Relaxed surfaces of GaZr3 (Pmma)

Miller indices refer to the conventional cell with roughly a = 4.3 Å, b = 4.3 Å, c = 35.2 Å. A slab's termination, or an adsorbate's site, needn't be the most stable one. Unless it was free, the lattice is the bulk crystal's, which may come from another functional.

A (001) slab (8 Ga and 24 Zr atoms), relaxed in r2SCAN:
32
Lattice="4.2941 0 0 0 4.3511 0 0 0 48.2208" pbc="T T F"
Zr 2.147 3.263 7.558
Ga 0 1.088 7.745
Zr 0 3.263 9.746
Zr 2.147 1.088 9.758
Ga 0 1.088 11.967
Zr 2.147 3.263 11.985
Zr 2.147 1.088 14.138
Zr 0 3.263 14.14
Ga 0 1.088 16.327
Zr 2.147 3.263 16.331
Zr 2.147 1.088 18.509
Zr 0 3.263 18.507
Ga 0 1.088 20.719
Zr 2.147 3.263 20.686
Zr 2.147 1.088 22.9
Zr 0 3.263 22.917
Zr 0 1.088 25.304
Zr 2.147 3.263 25.321
Zr 2.147 1.088 27.535
Ga 0 3.263 27.502
Zr 0 1.088 29.714
Zr 2.147 3.263 29.712
Zr 2.147 1.088 31.889
Ga 0 3.263 31.894
Zr 0 1.088 34.08
Zr 2.147 3.263 34.083
Zr 2.147 1.088 36.236
Ga 0 3.263 36.253
Zr 0 1.088 38.474
Zr 2.147 3.263 38.463
Ga 0 3.263 40.476
Zr 2.147 1.088 40.663

A (010) slab (24 Ga and 72 Zr atoms), relaxed in r2SCAN with the first 32 atoms held:
96
Lattice="4.3511 0 0 0 35.2685 0 0 0 25.7354" pbc="T T F"
Zr 3.263 1.024 11.794
Zr 1.088 3.205 11.794
Zr 3.263 5.487 11.794
Zr 1.088 7.684 11.794
Zr 3.263 9.849 11.794
Zr 1.088 12.027 11.794
Zr 3.263 14.211 11.794
Zr 1.088 16.424 11.794
Zr 3.263 18.845 11.794
Zr 1.088 21.058 11.794
Zr 3.263 23.242 11.794
Zr 1.088 25.419 11.794
Zr 3.263 27.585 11.794
Zr 1.088 29.781 11.794
Zr 3.263 32.063 11.794
Zr 1.088 34.245 11.794
Ga 1.088 1.151 13.941
Zr 3.263 3.354 13.941
Ga 1.088 5.465 13.941
Zr 3.263 7.649 13.941
Ga 1.088 9.849 13.941
Zr 3.263 12.033 13.941
Ga 1.088 14.24 13.941
Zr 3.263 16.44 13.941
Zr 1.088 18.829 13.941
Ga 3.263 21.028 13.941
Zr 1.088 23.236 13.941
Ga 3.263 25.42 13.941
Zr 1.088 27.619 13.941
Ga 3.263 29.804 13.941
Zr 1.088 31.915 13.941
Ga 3.263 34.118 13.941
Zr 3.263 5.517 7.5
Zr 1.088 7.704 7.517
Zr 3.263 9.857 7.516
Zr 1.088 12.022 7.505
Zr 3.263 14.202 7.511
Zr 1.088 16.43 7.5
Zr 3.263 18.838 7.5
Zr 1.088 21.066 7.511
Zr 3.263 23.247 7.505
Zr 1.088 25.411 7.516
Zr 3.263 27.564 7.517
Zr 1.088 29.752 7.5
Zr 1.088 3.271 7.575
Zr 3.263 31.998 7.575
Zr 3.263 1.022 7.894
Zr 1.088 34.246 7.894
Zr 3.263 3.427 9.646
Ga 1.088 5.501 9.558
Zr 3.263 7.651 9.596
Ga 1.088 9.855 9.57
Zr 3.263 12.042 9.589
Ga 1.088 14.241 9.56
Zr 3.263 16.406 9.574
Zr 1.088 18.863 9.574
Ga 3.263 21.028 9.56
Zr 1.088 23.226 9.589
Ga 3.263 25.413 9.57
Zr 1.088 27.617 9.596
Ga 3.263 29.767 9.558
Zr 1.088 31.842 9.646
Ga 1.088 1.272 9.711
Ga 3.263 33.997 9.711
Zr 3.263 1.036 16.069
Zr 1.088 3.255 16.102
Zr 3.263 5.522 16.107
Zr 3.263 9.844 16.148
Zr 3.263 14.215 16.147
Zr 1.088 21.054 16.147
Zr 1.088 25.424 16.148
Zr 1.088 29.746 16.107
Zr 3.263 32.014 16.102
Zr 1.088 34.233 16.069
Zr 1.088 7.7 16.166
Zr 1.088 12.009 16.155
Zr 1.088 16.495 16.229
Zr 3.263 18.774 16.229
Zr 3.263 23.26 16.155
Zr 3.263 27.569 16.166
Ga 1.088 1.119 17.953
Ga 3.263 34.15 17.953
Ga 1.088 5.484 18.145
Ga 1.088 9.857 18.137
Ga 1.088 14.223 18.141
Ga 3.263 21.045 18.141
Ga 3.263 25.412 18.137
Ga 3.263 29.784 18.145
Zr 3.263 3.505 18.257
Zr 3.263 7.636 18.311
Zr 3.263 12.027 18.303
Zr 3.263 16.285 18.322
Zr 1.088 18.984 18.322
Zr 1.088 23.242 18.303
Zr 1.088 27.632 18.311
Zr 1.088 31.763 18.257

A (118) slab (40 Ga and 120 Zr atoms), relaxed in r2SCAN:
160
Lattice="6.1132 0 0 0.3222 42.9152 0 0 0 25.1806" pbc="T T F"
Zr 0.671 22.986 7.408
Ga 3.74 23.048 7.446
Zr 2.344 25.736 7.363
Zr 3.767 28.324 7.444
Zr 5.304 9.374 7.479
Zr 3.684 12.262 7.489
Zr 2.233 15.089 7.501
Ga 0.657 17.699 7.519
Zr 2.142 20.37 7.499
Zr 5.312 20.367 7.471
Zr 5.316 25.729 7.521
Ga 0.825 28.449 7.502
Zr 2.213 4.068 7.627
Zr 0.63 6.838 7.609
Zr 3.736 6.822 7.637
Ga 2.17 9.496 7.561
Zr 5.162 15.018 7.611
Zr 3.722 17.673 7.61
Zr 2.385 30.963 7.606
Zr 0.702 1.48 7.729
Zr 3.691 1.513 7.684
Ga 5.254 4.131 7.658
Zr 0.611 12.155 7.692
Ga 4.09 33.779 7.733
Zr 1.007 39.102 7.738
Zr 5.589 41.646 7.746
Ga 2.534 41.704 7.747
Zr 5.539 31.239 7.769
Zr 1.187 33.739 7.837
Zr 2.719 36.292 7.884
Ga 5.723 36.414 7.867
Zr 4.128 39.017 7.882
Zr 3.761 10.489 9.898
Ga 0.652 21.3 9.888
Zr 3.703 21.266 9.933
Zr 5.249 23.936 9.917
Zr 2.145 23.987 9.874
Zr 0.74 26.611 9.883
Ga 3.769 26.636 9.865
Zr 5.327 29.253 9.872
Ga 5.253 7.764 10.014
Zr 2.183 13.34 10.008
Zr 0.632 15.943 9.992
Ga 3.686 15.981 10.013
Zr 2.161 18.648 10.028
Zr 5.204 18.655 10.006
Ga 2.218 2.421 10.107
Zr 0.736 5.1 10.086
Zr 3.733 5.091 10.12
Zr 2.197 7.74 10.076
Zr 0.63 10.38 10.065
Zr 5.188 13.293 10.125
Zr 2.315 29.328 10.101
Ga 0.904 31.887 10.075
Zr 5.276 2.41 10.174
Zr 3.922 32.053 10.2
Zr 5.676 34.578 10.207
Ga 5.642 40.011 10.212
Zr 1.017 42.677 10.223
Zr 4.12 42.701 10.184
Ga 2.569 34.782 10.313
Zr 1.116 37.384 10.287
Zr 2.571 39.995 10.268
Zr 4.168 37.374 10.396
Zr 2.181 22.226 12.41
Zr 5.245 22.215 12.446
Zr 3.691 24.847 12.379
Ga 0.635 24.884 12.387
Zr 2.246 27.446 12.409
Zr 5.29 27.626 12.404
Zr 3.732 8.748 12.517
Zr 2.168 16.906 12.541
Zr 5.255 16.919 12.52
Zr 0.634 19.578 12.499
Ga 3.694 19.573 12.488
Ga 3.828 30.161 12.483
Zr 0.687 3.372 12.64
Ga 2.214 6.044 12.611
Zr 5.273 6.003 12.58
Zr 0.648 8.695 12.614
Zr 2.207 11.583 12.567
Ga 0.642 14.234 12.57
Zr 3.695 14.275 12.6
Zr 0.778 30.306 12.582
Zr 2.399 32.887 12.599
Zr 2.222 0.7 12.682
Ga 5.274 0.705 12.693
Zr 3.713 3.359 12.66
Zr 5.236 11.53 12.664
Ga 5.463 33.031 12.698
Zr 4.045 40.978 12.734
Zr 4.001 35.566 12.777
Zr 0.931 35.747 12.772
Ga 2.543 38.308 12.794
Zr 5.6 38.345 12.801
Zr 0.997 40.967 12.77
Zr 5.123 25.819 14.785
Zr 0.606 23.198 14.912
Zr 2.061 25.809 14.894
Ga 0.609 28.411 14.868
Zr 3.692 17.868 15.007
Zr 2.161 20.515 14.958
Zr 5.171 20.492 14.997
Ga 3.649 23.182 14.969
Zr 3.615 28.615 14.974
Zr 5.369 31.139 14.98
Zr 3.78 6.984 15.056
Zr 2.225 9.897 15.115
Zr 0.658 12.538 15.105
Zr 2.119 15.178 15.094
Zr 5.236 15.187 15.061
Ga 0.637 17.856 15.074
Ga 2.273 31.306 15.106
Zr 0.863 33.865 15.079
Zr 0.694 1.629 15.153
Zr 3.764 1.622 15.175
Zr 2.223 4.334 15.188
Ga 5.282 4.297 15.167
Zr 0.672 6.937 15.173
Ga 3.715 12.514 15.167
Zr 5.588 41.926 15.247
Zr 5.208 9.788 15.283
Zr 3.964 33.94 15.309
Zr 2.437 36.582 15.298
Ga 5.522 36.557 15.315
Zr 1.032 39.206 15.307
Zr 4.042 39.257 15.263
Ga 2.526 41.893 15.292
Zr 5.163 24.175 17.298
Ga 3.568 26.779 17.313
Zr 0.458 26.9 17.297
Zr 1.99 29.453 17.343
Ga 0.643 21.488 17.434
Zr 3.702 21.547 17.434
Zr 2.171 24.09 17.443
Ga 5.2 29.413 17.448
Zr 3.751 31.953 17.411
Zr 2.244 8.122 17.488
Zr 5.232 13.456 17.544
Ga 3.715 16.146 17.522
Zr 2.153 18.798 17.452
Zr 5.277 18.765 17.497
Zr 5.247 2.604 17.57
Zr 3.807 5.259 17.57
Ga 0.686 10.782 17.62
Zr 2.226 13.439 17.572
Zr 0.642 16.209 17.553
Zr 0.792 32.23 17.574
Ga 2.198 2.579 17.662
Zr 0.622 5.188 17.68
Zr 5.284 8.015 17.692
Zr 3.665 10.904 17.702
Ga 2.353 34.743 17.679
Zr 5.524 34.868 17.737
Zr 3.975 37.464 17.66
Ga 5.551 40.145 17.735
Zr 1.036 42.823 17.681
Zr 3.978 42.826 17.709
Zr 0.833 37.457 17.817
Zr 2.507 40.207 17.773
